Relaxed structures: amorphous SiO2/HfO2 with an oxide layer of 50% Li and 50% Zr

Each slab has the added oxide between SiO2 below and HfO2 above. Learned potentials melted, quenched and relaxed it. DFT then relaxed only its middle, for up to 12 steps.

A slab (Hf24Li4O106Si24Zr4), relaxed in r2SCAN:
162
Lattice="10.5 0 0 0 10.5 0 0 0 29" pbc="T T F"
O 4.485 0.013 5.08
O 4.401 7.62 5.143
O 4.502 2.638 5.627
O 2.312 8.982 5.721
Si 3.951 9.093 5.679
O 3.802 5.15 5.822
Si 5.057 1.201 6.077
O 6.688 1.162 6.242
Si 4.222 6.594 6.424
O 2.048 3.235 6.455
Si 3.596 3.694 6.471
O 0.42 6.954 6.857
Si 1.615 8.083 6.93
O 8.996 0.065 7.129
O 10.227 4.294 7.08
O 4.698 9.013 7.143
O 5.656 6.439 7.166
O 2.917 7.122 7.338
O 8.428 6.353 7.356
Si 7.608 0.792 7.558
O 4.47 0.941 7.595
Si 0.862 3.185 7.555
Si 9.959 5.845 7.596
O 0.477 1.61 7.738
O 0.916 9.347 7.731
Si 10.395 0.1 7.992
O 4.059 3.789 8.018
Si 6.963 6.134 8.058
O 6.933 4.547 8.349
Si 5.059 10.08 8.291
O 8.03 2.126 8.43
O 6.671 10.283 8.457
O 1.39 3.783 8.982
O 10.027 5.829 9.199
Si 7.42 3.324 9.296
Si 3.007 3.901 9.378
O 6.787 7.065 9.362
O 10.116 0.094 9.587
O 4.511 9.692 9.739
O 6.059 2.768 9.938
O 0.019 8.125 10.167
O 2.92 5.257 10.314
O 3.515 2.702 10.4
O 8.512 3.662 10.447
Si 9.956 6.686 10.548
Si 0.051 9.62 10.804
Si 6.918 7.173 10.96
Si 4.997 2.429 11.06
Si 5.141 9.766 11.24
O 8.498 6.84 11.297
O 1.6 9.879 11.255
O 6.402 8.695 11.365
O 0.466 5.894 11.538
O 5.304 0.894 11.579
Si 2.121 5.92 11.607
O 6.045 6.018 11.704
O 2.516 7.455 11.784
Si 8.626 3.102 12.006
O 9.54 9.682 12.027
O 8.205 1.565 12.073
O 5.177 3.449 12.316
Si 2.467 8.995 12.326
O 4.043 9.354 12.303
Li 1.492 3.294 12.536
O 10.042 3.418 12.761
O 7.63 4.203 12.759
Si 6.097 4.752 12.769
O 2.41 5.063 12.94
Li 9.216 5.262 13.307
Hf 8.713 0.186 13.524
Li 5.628 1.045 13.701
O 1.921 9.227 13.791
O 6.913 10.102 14.114
O 1.775 2.419 14.15
O 5.668 5.245 14.214
Li 7.363 8.209 14.172
O 10.352 0.605 14.604
O 8.377 2.189 14.55
O 8.37 6.342 14.65
O 9.287 8.744 14.7
O 4.137 0.289 14.825
Zr 10.443 2.666 14.87
O 0.714 7.17 14.89
Zr 2.072 5.477 14.966
O 0.307 4.745 15.26
Si 9.592 7.237 15.253
O 5.922 7.901 15.432
Hf 3.139 1.83 15.527
Zr 0.89 9.411 15.509
O 5.986 1.694 15.623
O 3.257 3.939 15.678
Si 7.412 2.366 15.84
Hf 5.678 9.872 15.829
Zr 6.503 6.017 15.922
O 7.408 3.942 16.366
O 1.615 0.682 16.49
O 0.08 2.955 16.897
O 9.589 7.046 16.872
O 2.192 5.836 17.017
O 2.325 8.732 16.985
O 9.955 9.706 17.031
O 8.273 1.724 17.071
O 5.164 5.248 17.213
O 7.081 9.854 17.353
O 3.396 2.095 17.482
Hf 0.215 5.085 17.6
O 4.58 10.047 17.604
Hf 3.468 4.15 17.771
O 7.083 6.977 17.782
Hf 10.096 1.069 17.895
Hf 2.68 0.093 18.246
Hf 8.538 8.627 18.152
Hf 7.838 3.445 18.387
O 9.113 4.963 18.649
Hf 2.336 7.522 18.642
O 6.408 2.038 18.956
O 1.531 4.107 19.041
O 0.648 6.592 18.979
Hf 5.985 0.06 19.064
O 3.733 5.868 19.146
Hf 5.793 6.248 19.124
O 9.133 10.368 19.242
O 1.212 1.302 19.341
O 9.321 2.459 19.271
O 1.368 9.26 19.255
O 6.548 4.498 19.533
O 4.105 3.332 19.603
O 6.837 8.875 19.758
O 3.969 0.496 19.874
O 9.255 7.974 20.039
O 3.506 8.164 20.234
Hf 0.3 2.9 20.513
Hf 5.72 2.841 20.808
Hf 3.041 4.613 20.791
Hf 10.455 6.475 20.932
Hf 10.351 9.842 20.853
O 6.323 6.672 20.992
O 6.524 0.822 21.069
O 1.98 6.193 21.214
Hf 2.883 1.101 21.449
O 10.073 4.526 21.495
Hf 7.745 8.145 21.53
O 10.032 1.358 21.592
O 2.131 3.03 21.621
O 4.765 4.654 21.723
O 7.553 3.233 21.787
O 1.598 10.157 21.753
O 0.511 8.067 22.001
Hf 2.603 8.225 22.004
O 8.688 9.824 22.148
O 8.809 6.567 22.237
O 4.599 1.844 22.273
Hf 8.321 1.482 22.707
Hf 5.407 6.367 22.746
O 3.719 9.958 22.705
Hf 5.639 10.409 22.686
Hf 8.445 4.609 22.922
O 6.205 8.437 22.857
O 3.652 7.098 23.248
O 6.791 5.368 23.72
O 9.044 2.954 23.826
O 6.879 0.79 23.877

A slab (Hf24Li4O106Si24Zr4), relaxed in r2SCAN:
162
Lattice="10.5 0 0 0 10.5 0 0 0 28" pbc="T T F"
O 0.985 2.749 5.058
O 1.237 5.369 5.185
O 4.037 5.784 5.256
O 2.121 0.061 5.432
O 10.129 0.573 5.433
O 2.299 7.861 5.41
O 9.185 4.072 5.641
O 6.572 4.59 5.744
Si 2.515 6.272 5.733
O 8.583 8.67 5.737
Si 1.067 1.28 5.767
O 7.373 2.01 5.82
Si 0.334 4.105 5.755
O 6.233 7.219 5.804
Si 5.492 5.781 6.07
Si 7.741 3.559 6.272
Si 1.964 9.177 6.307
Si 9.562 9.841 6.345
O 6.373 9.893 6.277
Si 7.108 8.425 6.436
Si 7.122 0.737 6.835
O 0.416 9.106 6.857
O 1.441 1.63 7.336
O 8.574 0.166 7.362
O 0.587 4.054 7.356
O 2.531 6.176 7.351
O 5.068 5.57 7.63
O 2.905 9.26 7.633
O 7.752 3.458 7.927
O 3.155 3.699 7.901
O 7.347 8.009 7.996
O 6.284 1.317 8.092
Si 1.657 3.068 8.072
Si 3.575 5.255 8.185
Si 6.901 2.552 8.915
O 5.241 9.431 8.958
Si 3.608 9.506 9.054
Si 6.383 8.3 9.333
O 1.505 2.615 9.646
O 3.03 0.396 9.663
O 5.852 3.377 9.834
O 3.433 5.658 9.759
O 5.515 7.075 9.921
O 3.125 8.278 9.979
O 7.715 1.932 10.221
Si 1.955 1.273 10.511
Si 3.998 6.998 10.544
O 7.387 8.693 10.53
Li 9.539 1.669 11.002
O 0.649 0.505 11.061
Li 0.383 9.116 11.123
Si 6.428 2.541 11.151
O 5.314 1.404 11.425
O 2.701 1.662 11.945
O 3.937 7.219 12.131
O 9.32 8.084 12.077
Si 7.701 8.339 12.098
O 6.985 3.288 12.388
O 1.277 8.23 12.522
Si 4.227 1.758 12.579
O 6.9 7.075 12.737
O 9.83 2.265 12.775
O 7.203 9.631 12.934
O 4.37 3.31 12.954
Si 10.485 7.469 13.141
O 0.204 5.878 13.263
Zr 0.807 1.036 13.552
O 8.29 5.06 13.621
Zr 3.053 8.435 13.58
O 4.578 0.769 13.791
Zr 8.339 2.972 13.842
O 2.286 10.213 13.916
Si 7.049 6.043 13.994
Si 4.469 4.144 14.341
O 3.156 5.069 14.34
O 5.724 5.179 14.294
O 9.896 0.008 14.479
Zr 6.3 10.335 14.51
O 7.268 1.526 14.648
O 9.96 7.748 14.643
O 2.293 7.395 15.015
O 1.309 2.089 15.109
Hf 9.716 5.73 15.075
Li 3.145 0.973 15.244
O 4.807 8.851 15.154
O 7.684 6.724 15.319
Si 2.399 5.853 15.505
O 4.391 3.102 15.554
O 8.862 3.717 15.705
O 1.029 5.137 15.9
O 7.753 9.594 15.88
Si 9.296 10.218 15.921
O 3.391 6.106 16.823
O 9.479 1.087 16.881
Hf 4.374 8.034 16.984
O 9.952 9.163 16.991
O 2.946 1.214 17.123
Hf 1.177 2.513 17.11
O 9.553 6.452 17.072
O 6.334 1.507 17.237
O 6.321 4.035 17.191
Hf 8.078 7.828 17.182
Hf 8.051 2.883 17.444
O 6.213 7.089 17.364
O 2.638 8.828 17.404
Hf 4.614 2.786 17.554
O 2.583 3.705 17.769
Li 0.952 8.104 17.754
O 10.177 3.592 17.952
O 4.881 9.516 18.262
O 7.952 9.433 18.593
Hf 6.288 5.465 18.672
Hf 2.754 10.398 18.655
Hf 6.384 0.231 18.764
Hf 2.963 5.436 18.764
Hf 9.746 5.377 18.753
Hf 9.851 10.472 18.756
O 1.014 1.404 18.897
O 7.996 4.274 18.933
O 4.649 4.242 19.017
O 1.1 6.32 19.082
O 8.111 6.774 19.128
O 4.566 1.434 19.209
O 8.148 1.504 19.168
O 4.449 6.786 19.155
O 0.963 9.428 19.168
O 2.805 0.314 20.828
O 6.314 0.317 20.825
O 9.815 0.316 20.821
O 2.803 5.565 20.829
O 6.312 5.57 20.825
O 9.81 5.57 20.832
O 2.808 2.838 21.027
O 6.311 2.841 21.018
O 9.809 2.844 21.019
O 2.818 8.091 21.024
O 6.317 8.094 21.016
O 9.82 8.091 21.024
Hf 1.057 1.723 21.31
Hf 4.561 1.726 21.313
Hf 8.062 1.726 21.306
Hf 1.067 6.974 21.318
Hf 4.567 6.977 21.311
Hf 8.067 6.977 21.312
Hf 2.809 4.309 22.413
Hf 6.312 4.311 22.407
Hf 9.809 4.31 22.413
Hf 2.818 9.559 22.413
Hf 6.32 9.559 22.408
Hf 9.82 9.562 22.408
O 1.061 0.348 22.782
O 4.564 0.35 22.781
O 8.071 0.35 22.776
O 1.055 3.157 22.839
O 4.563 3.161 22.838
O 8.059 3.16 22.835
O 1.061 5.598 22.79
O 4.559 5.601 22.779
O 8.058 5.602 22.785
O 1.072 8.406 22.845
O 4.573 8.409 22.839
O 8.066 8.41 22.837

A slab (Hf24Li4O106Si24Zr4), relaxed in r2SCAN:
162
Lattice="10.5 0 0 0 10.5 0 0 0 28" pbc="T T F"
O 5.09 1.649 5.027
O 2.459 2.173 5.042
O 3.092 10.142 5.009
O 7.808 2.2 5.292
O 2.63 7.328 5.316
Si 3.602 1.123 5.512
O 10.441 2.784 5.606
O 6.095 4.151 5.553
Si 6.279 2.517 5.743
O 2.141 4.635 5.7
O 9.418 0.23 5.77
O 0.182 6.115 5.762
Si 1.507 3.139 5.939
Si 3.26 8.761 5.859
Si 9.194 1.832 6.068
Si 1.749 6.162 6.092
O 4.846 8.746 6.083
O 8.343 5.433 6.199
O 9.32 8.074 6.326
Si 6.777 5.261 6.543
O 6.265 6.781 6.499
O 7.219 9.412 6.622
Si 9.443 6.507 6.698
Si 8.832 9.543 6.722
Si 6.088 8.315 6.989
O 3.617 1.126 7.143
O 6.202 2.205 7.342
O 2.619 8.9 7.337
O 1.699 2.822 7.534
O 8.988 1.961 7.693
O 1.749 6.509 7.7
O 6.53 4.688 8.043
Si 3.077 2.262 8.17
O 9.324 9.931 8.221
O 4.138 3.494 8.27
O 9.465 6.393 8.329
Si 5.746 3.326 8.42
Si 2.61 7.685 8.412
O 5.972 8.357 8.622
O 3.969 6.852 8.725
Si 9.207 0.94 8.921
Li 5.579 6.297 9.201
O 2.89 1.642 9.643
O 10.369 1.687 9.781
Si 9.246 5.896 9.845
O 5.602 0.186 9.931
O 6.131 2.831 9.895
O 2.116 8.188 9.882
O 7.999 0.955 9.968
O 9.825 4.406 10.096
Si 5.873 9.104 10.05
O 7.651 6.13 10.391
Si 6.552 1.372 10.511
O 7.309 8.759 10.732
Si 10.322 2.99 10.788
O 9.717 7.16 10.813
O 4.678 8.501 10.936
Si 3.196 7.841 11.051
Si 2.469 1.889 11.185
O 1.374 3.101 11.253
Si 8.147 7.482 11.269
O 3.373 6.33 11.599
O 1.812 0.509 11.772
O 6.431 1.536 12.088
O 9.44 2.711 12.1
O 3.655 2.339 12.161
O 2.47 8.52 12.361
O 5.167 4.814 12.736
O 8.135 7.651 12.86
Si 3.848 5.699 13.027
Si 2.025 9.946 12.967
Hf 5.357 2.878 13.113
O 2.643 4.749 13.555
Li 1.762 7.322 13.817
O 8.789 0.197 13.883
O 0.702 9.467 13.872
Zr 9.182 2.067 13.952
O 7.256 3.216 14.058
Hf 9.252 8.716 14.08
O 3.847 6.838 14.233
O 2.944 10.423 14.191
O 0.741 1.605 14.403
O 10.441 7.062 14.54
Zr 2.029 3.183 14.553
O 4.363 2.454 14.811
O 0.26 4.099 14.817
O 5.418 5.111 15.517
Hf 1.505 0.009 15.68
Hf 7.135 4.207 15.765
O 8.379 8.607 15.807
Zr 10.472 5.725 15.92
O 8.71 2.625 16.051
Zr 4.185 6.413 16.224
O 8.381 5.701 16.278
O 2.479 3.217 16.524
O 1.999 6.264 16.499
Hf 4.393 1.893 16.742
O 3.092 0.426 16.808
O 0.243 1.117 16.934
O 0.956 9.15 17.028
O 6.147 3.167 17.149
O 6.174 7.265 17.157
Si 9.697 2.327 17.282
O 5.763 0.422 17.378
Hf 8.215 7.677 17.425
Li 4.208 9.694 17.64
O 10.1 6.896 17.739
O 10.446 3.698 17.752
O 3.645 7.852 17.964
O 4.389 5.365 18.134
Hf 1.533 7.322 18.264
O 8.862 9.523 18.39
Hf 1.935 3.549 18.496
O 8.969 1.625 18.578
O 3.858 2.728 18.584
Hf 7.145 0.269 18.745
Hf 0.18 10.46 18.72
Hf 5.523 3.793 18.957
Hf 5.295 7.103 18.951
O 1.266 1.84 19.332
O 1.681 5.447 19.262
O 6.5 8.848 19.321
O 6.605 5.498 19.415
O 1.343 8.982 19.442
O 6.585 2.047 19.491
Li 9.283 3.386 19.663
O 0.042 0.19 21.032
O 5.291 0.185 21.044
O 0.037 3.686 21.033
O 5.287 3.68 21.046
O 0.039 7.188 21.034
O 5.288 7.176 21.046
O 2.571 0.185 21.228
O 7.819 0.183 21.238
O 2.567 3.689 21.23
O 7.814 3.68 21.246
O 2.568 7.187 21.23
O 7.817 7.182 21.241
Hf 1.453 1.936 21.512
Hf 6.702 1.93 21.533
Hf 1.452 5.437 21.514
Hf 6.702 5.431 21.532
Hf 1.454 8.937 21.514
Hf 6.705 8.932 21.528
Hf 4.037 0.183 22.625
Hf 9.294 0.184 22.623
Hf 4.035 3.684 22.627
Hf 9.294 3.681 22.625
Hf 4.036 7.183 22.627
Hf 9.292 7.183 22.624
O 0.089 1.936 22.99
O 2.89 1.936 23.041
O 5.332 1.93 23.005
O 0.088 5.434 22.991
O 2.89 5.437 23.046
O 5.333 5.429 23.005
O 0.088 8.939 22.989
O 2.889 8.935 23.049
O 5.332 8.933 22.995
O 8.147 1.93 23.058
O 8.148 5.434 23.054
O 8.146 8.935 23.054

A slab (Hf24Li4O106Si24Zr4), relaxed in r2SCAN:
162
Lattice="10.5 0 0 0 10.5 0 0 0 28" pbc="T T F"
O 4.387 8.602 5.143
O 2.157 7.042 5.283
O 7.006 9.18 5.308
O 1.742 9.541 5.361
O 4.971 0.527 5.553
O 9.665 8.575 5.57
Si 2.89 8.423 5.718
Si 5.517 9.542 5.859
O 5.868 2.868 5.997
O 2.182 4.626 6.022
O 10.315 5.756 5.962
O 10.125 0.453 6.09
O 7.888 6.806 6.066
Si 8.16 8.385 6.141
O 8.047 4.34 6.167
Si 0.329 9.527 6.18
O 3.144 2.26 6.306
Si 1.388 6 6.26
Si 4.702 1.822 6.464
O 0.4 2.81 6.481
Si 8.85 5.644 6.631
Si 1.938 3.24 6.785
Si 7.188 3.207 6.889
O 8.286 2.009 7.045
Si 9.874 1.693 7.062
O 3.113 8.473 7.335
O 5.635 9.435 7.473
O 8.072 8.752 7.736
O 0.643 9.047 7.718
O 1.496 6.551 7.791
O 4.987 1.571 8.057
O 8.966 5.626 8.255
Si 1.843 8.073 8.259
O 1.97 3.516 8.37
O 6.578 3.609 8.359
O 10.328 1.296 8.547
Si 6.776 9.222 8.6
Si 5.566 2.629 9.189
O 6.127 7.963 9.426
Li 4.2 7.613 9.708
O 7.124 10.29 9.736
Si 2.624 3.305 9.802
O 4.229 3.326 9.78
O 2.259 8.098 9.81
Si 8.974 5.414 9.855
Si 0.459 1.2 10.036
O 0.88 10.184 10.159
O 1.855 2.006 10.341
O 8.857 3.856 10.301
O 6.355 2.032 10.444
O 10.428 5.898 10.442
O 7.713 6.162 10.494
O 2.326 4.623 10.701
Si 6.404 7.061 10.797
O 4.947 6.334 10.881
Si 1.526 9.016 11.025
Si 6.499 0.535 11.065
O 9.884 1.649 11.15
O 5 0.033 11.414
Si 0.982 5.229 11.492
Si 9.426 3.123 11.642
O 0.372 8.3 11.808
O 2.729 9.47 11.963
O 0.247 3.942 12.132
O 6.674 7.968 12.074
O 7.454 0.488 12.362
O 5.588 4.126 12.449
Zr 3.909 5.25 12.399
O 1.797 6.145 12.509
Si 3.996 10.187 12.679
O 8.48 3.102 12.932
O 3.529 0.975 13.517
O 3.18 3.768 13.592
Zr 0.609 7.763 13.74
O 4.717 9.186 13.675
Hf 6.851 3.927 13.84
O 4.486 6.475 13.799
O 7.294 5.985 13.909
Si 7.376 0.657 14.008
Zr 6.152 7.909 14.04
O 6.211 1.819 14.22
O 9.954 6.224 14.295
O 10.067 9.225 14.512
O 2.27 7.951 14.65
O 7.19 9.636 14.623
Zr 4.112 2.495 14.66
Li 9.583 2.673 14.76
O 8.661 1.053 14.929
Si 8.54 6.066 14.985
O 5.441 4.034 15.331
O 8.415 4.455 15.466
Hf 3.446 6.747 15.62
O 2.082 5.258 15.873
O 8.149 7.359 15.932
O 5.495 7.427 15.992
Hf 8.956 9.646 16.043
O 3.709 2.54 16.75
O 10.384 2.928 17.006
O 3.107 8.063 17.094
O 10.367 8.591 17.128
O 6.933 2.545 17.309
Hf 5.323 4.072 17.373
Hf 1.277 4.489 17.442
O 7.139 9.613 17.384
Hf 8.522 3.942 17.471
O 4.069 5.591 17.547
Li 1.704 9.313 17.455
O 9.917 5.452 17.618
Hf 6.681 7.686 17.572
O 9.149 0.515 17.747
O 6.971 5.318 17.817
O 1.765 0.622 18.161
O 5.146 0.578 18.529
Hf 7.074 0.878 18.461
Hf 10.418 7.277 18.547
Hf 0.084 1.604 18.595
Hf 3.489 1.635 18.596
O 1.599 5.926 18.729
Hf 3.311 7.089 18.732
O 1.715 3.061 18.982
O 8.463 7.604 18.989
O 5.267 7.807 19.013
O 8.771 2.782 19.119
O 4.873 3.181 19.085
O 1.629 8.343 19.16
Li 7.362 6.038 19.554
O 3.407 4.678 20.694
O 6.909 4.674 20.694
O 10.406 4.677 20.693
O 3.414 9.923 20.689
O 6.908 9.927 20.692
O 10.415 9.928 20.689
O 3.41 2.15 20.88
O 6.905 2.149 20.884
O 10.407 2.152 20.887
O 3.408 7.398 20.89
O 6.912 7.396 20.881
O 10.404 7.4 20.888
Hf 1.658 3.267 21.173
Hf 5.157 3.269 21.175
Hf 8.656 3.267 21.175
Hf 1.657 8.514 21.172
Hf 5.161 8.515 21.174
Hf 8.657 8.517 21.172
Hf 3.41 0.679 22.271
Hf 6.907 0.681 22.276
Hf 10.409 0.679 22.273
Hf 3.405 5.928 22.28
Hf 6.908 5.93 22.277
Hf 10.403 5.929 22.278
O 1.655 4.633 22.649
O 5.154 4.637 22.65
O 8.655 4.637 22.648
O 1.662 9.883 22.644
O 5.161 9.886 22.646
O 8.662 9.89 22.641
O 1.662 1.825 22.696
O 5.155 1.83 22.703
O 8.656 1.829 22.702
O 1.651 7.075 22.702
O 5.16 7.078 22.701
O 8.654 7.081 22.708

A slab (Hf24Li4O106Si24Zr4), relaxed in r2SCAN:
162
Lattice="10.5 0 0 0 10.5 0 0 0 28" pbc="T T F"
O 1.002 2.716 5.248
O 2.104 0.169 5.311
O 2.278 7.878 5.27
O 9.487 4.816 5.365
O 1.642 5.239 5.377
O 3.65 2.209 5.513
O 10.461 9.365 5.573
Si 0.465 4.179 5.79
Si 2.14 1.703 5.863
Si 1.547 9.244 5.852
O 7.857 9.764 5.919
O 6.905 5.936 6.013
O 4.192 6.049 5.955
Si 2.596 6.413 5.975
O 9.032 7.354 5.956
O 5.622 3.816 6.112
Si 8.516 5.862 6.226
O 6.033 1.217 6.285
Si 9.152 8.893 6.384
Si 4.952 2.414 6.461
Si 5.515 5.344 6.628
Si 6.982 0.121 6.987
O 0.287 3.91 7.38
O 2.01 1.713 7.499
O 2.138 6.531 7.53
O 1.738 9.137 7.455
O 8.753 5.523 7.79
O 6.092 9.52 7.817
O 8.085 0.843 7.971
O 4.447 2.524 8.011
O 9.304 9.105 8.02
O 5.449 5.414 8.264
O 3.814 0.083 8.379
Si 2.284 7.912 8.352
Si 3.244 1.565 8.541
Si 9.769 4.477 8.481
O 3.886 8.082 8.601
Si 9.181 0.019 8.848
Si 4.805 9.402 8.788
O 8.746 3.288 9.025
O 0.092 0.759 9.131
O 1.473 7.968 9.732
O 0.071 4.877 9.812
Si 5.554 5.354 9.907
O 2.53 1.711 9.959
O 6.709 1.773 10.202
Si 7.648 3.153 10.21
O 6.957 4.611 10.313
O 5.306 9.391 10.32
O 8.538 10.369 10.333
Si 1.067 1.133 10.396
O 4.454 4.452 10.625
O 5.455 6.822 10.63
O 0.43 2.432 11.171
Si 0.564 4.091 11.159
Si 1.67 8.612 11.22
O 1.313 10.223 11.187
Si 7.756 0.988 11.272
O 2.107 4.38 11.285
Si 4.823 8.174 11.301
O 8.388 2.535 11.583
O 3.245 8.311 11.572
Si 3.557 4.07 11.925
O 0.74 7.828 12.242
Li 7.594 8.71 12.156
O 3.89 2.528 12.296
O 10.222 4.741 12.397
O 7.634 0.115 12.59
O 5.614 8.464 12.686
Li 9.607 2.938 13.083
O 3.589 4.928 13.281
O 5.211 0.546 13.441
Zr 10.297 6.524 13.468
O 8.682 7.904 13.518
Si 3.963 1.58 13.623
O 2.633 0.658 13.693
O 9.796 1.282 13.875
Si 5.426 9.527 13.972
Zr 8.768 10.159 14.404
O 1.304 2.983 14.465
O 1.341 6.226 14.704
O 6.847 9.255 14.729
Hf 1.049 1.013 14.781
O 4.144 2.558 14.92
Zr 2.459 4.457 14.907
O 4.297 9.142 15.017
O 0.141 9.581 14.983
O 9.172 5.854 15.099
O 5.946 6.083 15.171
Zr 7.498 7.185 15.193
Li 2.66 7.938 15.271
O 8.646 0.194 16.354
O 3.582 4.519 16.587
O 8.933 7.882 16.7
O 3.572 0.67 16.798
O 6.072 0.768 16.814
O 0.862 0.857 16.821
O 0.953 4.396 16.773
Hf 4.85 2.418 16.915
Hf 10.361 6.104 16.865
O 3.754 7.603 16.858
O 1.024 7.818 16.91
O 6.34 7.795 16.909
O 6.12 4.109 16.958
Hf 5.064 5.99 17.108
Hf 4.806 9.51 17.092
Hf 10.245 9.522 17.149
Li 10.412 2.597 17.44
O 8.637 2.519 17.99
O 8.727 5.718 18.011
Hf 7.563 0.767 18.21
Hf 2.284 0.827 18.38
O 3.505 2.612 18.389
Hf 7.497 4.096 18.403
Hf 2.274 4.29 18.385
Hf 2.424 7.675 18.431
Hf 7.645 7.831 18.419
O 3.48 9.465 18.605
O 8.787 9.566 18.627
O 3.525 5.921 18.679
O 6.209 2.396 18.843
O 0.932 6.039 18.798
O 6.279 6.043 18.808
O 6.234 9.474 18.762
O 0.977 9.595 18.81
O 1.059 2.538 18.892
O 2.139 0.759 20.491
O 7.386 0.755 20.479
O 2.142 4.257 20.497
O 7.389 4.262 20.481
O 2.139 7.752 20.491
O 7.387 7.754 20.485
O 4.859 0.748 20.679
O 10.114 0.758 20.68
O 4.864 4.251 20.688
O 10.115 4.254 20.685
O 4.862 7.748 20.685
O 10.114 7.755 20.679
Hf 0.732 2.506 20.979
Hf 5.975 2.499 20.963
Hf 0.733 6.005 20.976
Hf 5.981 6.001 20.973
Hf 0.73 9.505 20.97
Hf 5.976 9.5 20.968
Hf 3.395 0.747 22.076
Hf 8.642 0.754 22.064
Hf 3.398 4.248 22.081
Hf 8.642 4.254 22.068
Hf 3.394 7.746 22.076
Hf 8.645 7.755 22.067
O 7.35 2.507 22.43
O 7.352 6.006 22.447
O 2.103 9.504 22.442
O 7.351 9.51 22.437
O 2.103 2.499 22.454
O 4.546 2.494 22.498
O 9.79 2.503 22.5
O 2.103 6.006 22.453
O 4.546 5.996 22.503
O 9.792 6.006 22.494
O 4.546 9.497 22.501
O 9.792 9.505 22.493

A slab (Hf24Li4O106Si24Zr4), relaxed in r2SCAN:
162
Lattice="10.5 0 0 0 10.5 0 0 0 29" pbc="T T F"
O 3.56 4.599 5.48
O 1.228 3.155 5.683
O 6.222 5.467 5.734
O 5.62 2.829 5.807
O 1.014 5.761 5.833
O 0.452 0.403 6.078
Si 5.069 4.354 6.127
Si 2.032 4.522 6.132
O 8.871 6.285 6.148
O 6.392 0.08 6.191
O 6.923 8.059 6.256
O 0.21 8.219 6.338
Si 7.275 6.494 6.489
Si 0.953 1.858 6.644
Si 10.4 6.647 6.634
Si 6.131 1.59 6.759
Si 10.399 9.663 7.011
Si 7.186 9.444 7.07
O 8.786 9.761 7.181
O 2.431 1.623 7.254
O 7.603 1.926 7.318
O 10.278 2.245 7.698
O 4.848 4.446 7.734
O 2.263 4.556 7.744
O 5.017 1.381 7.912
O 8.531 4.134 8.074
O 7.056 6.276 8.081
Si 8.781 2.547 8.205
O 0.083 6.417 8.245
Si 3.51 1.493 8.446
O 0.661 9.747 8.456
O 6.623 9.384 8.605
Si 3.548 4.322 8.703
Si 7.683 5.137 9.012
O 3.064 0.186 9.255
O 3.448 2.837 9.35
Si 1.585 10.196 9.68
O 8.627 2.183 9.759
Si 10.404 5.926 9.804
O 3.654 5.402 9.87
O 8.779 5.827 9.987
O 6.641 4.551 10.103
O 0.588 4.467 10.198
Si 6.704 9.556 10.226
O 0.808 0.955 10.347
O 6.681 0.666 10.702
O 5.296 8.901 10.806
O 1.822 9.048 10.768
O 8.021 8.968 10.772
Li 8.935 7.585 10.929
O 0.225 6.897 11.04
Si 7.927 1.602 11.098
Si 3.808 5.252 11.464
Si 6.583 4.286 11.714
Si 0.951 4.165 11.765
O 9.162 0.95 11.944
Si 0.275 1.108 11.854
O 7.326 2.869 11.997
O 4.962 4.184 11.957
O 4.102 6.719 11.991
O 2.526 4.471 12.057
Si 4.768 8.205 12.153
O 0.666 2.644 12.295
Si 1.916 9.124 12.391
O 7.07 5.433 12.75
O 1.106 0.037 12.775
O 0.123 5.078 12.785
O 8.855 7.271 12.761
O 3.522 9.089 12.769
Si 10.467 6.746 12.949
O 1.161 7.893 13.067
O 6.098 7.908 13.07
Li 3.963 2.977 13.194
Si 7.38 6.933 13.387
O 9.17 2.304 14.4
O 2.529 2.466 14.417
O 5.409 2.289 14.482
O 10.351 6.586 14.621
Zr 0.571 2.762 14.988
O 7.525 7.087 15.008
Zr 7.337 2.356 15.144
Li 9.44 0.379 15.362
Zr 3.886 1.85 15.725
Zr 9.344 7.495 15.966
O 10.336 9.195 15.99
O 3.973 10.408 16.012
O 7.604 0.652 16.119
O 0.522 1.203 16.104
O 7.37 3.996 16.213
O 0.529 4.14 16.366
Li 6.158 7.673 16.362
O 3.864 3.509 16.873
O 8.264 8.47 17.521
Hf 0.694 10.162 17.507
O 9.326 6.215 17.645
O 5.713 6.262 17.704
O 2.292 8.816 17.685
O 2.399 0.963 17.828
O 5.729 8.939 17.767
O 5.571 1.046 17.872
Hf 7.482 4.985 17.905
Hf 3.97 10.007 17.965
Hf 7.358 10.289 17.98
O 9.341 0.495 18.149
O 2.257 5.857 18.06
Hf 0.378 4.887 18.166
Hf 4.163 4.888 18.227
O 8.925 3.772 18.622
O 6.071 3.922 18.77
O 0.289 8.642 19.087
O 0.743 3.259 19.222
Hf 2.129 7.513 19.312
Hf 9.44 2.01 19.449
Hf 5.721 7.6 19.417
Hf 9.025 7.685 19.383
Hf 2.283 2.03 19.5
Hf 5.542 2.176 19.491
O 3.77 3.38 19.562
O 3.927 8.584 19.561
O 7.455 1.238 19.751
O 7.503 6.213 19.762
O 7.415 8.887 19.798
O 3.988 0.792 19.912
O 4.119 6.129 19.913
O 0.402 6.19 19.877
O 0.594 0.849 19.951
O 5.736 2.067 21.55
O 2.25 7.312 21.546
O 5.743 7.316 21.546
O 2.234 2.063 21.553
O 9.228 2.069 21.554
O 9.236 7.317 21.552
O 2.242 4.785 21.745
O 5.742 4.787 21.748
O 2.238 10.037 21.742
O 5.742 10.04 21.741
O 9.241 10.039 21.744
O 9.242 4.791 21.756
Hf 0.489 0.653 22.035
Hf 3.99 0.654 22.03
Hf 7.49 0.658 22.033
Hf 0.494 5.9 22.035
Hf 3.994 5.903 22.032
Hf 7.49 5.906 22.038
Hf 2.24 3.317 23.138
Hf 5.739 3.317 23.138
Hf 9.238 3.318 23.142
Hf 2.244 8.565 23.131
Hf 5.743 8.568 23.13
Hf 9.241 8.57 23.136
O 0.484 2.021 23.508
O 3.989 2.023 23.505
O 7.483 2.025 23.511
O 0.499 7.271 23.502
O 3.997 7.274 23.503
O 7.487 7.276 23.51
O 0.494 4.463 23.568
O 3.988 4.466 23.563
O 7.489 4.468 23.567
O 0.492 9.712 23.561
O 3.991 9.716 23.555
O 7.493 9.719 23.558
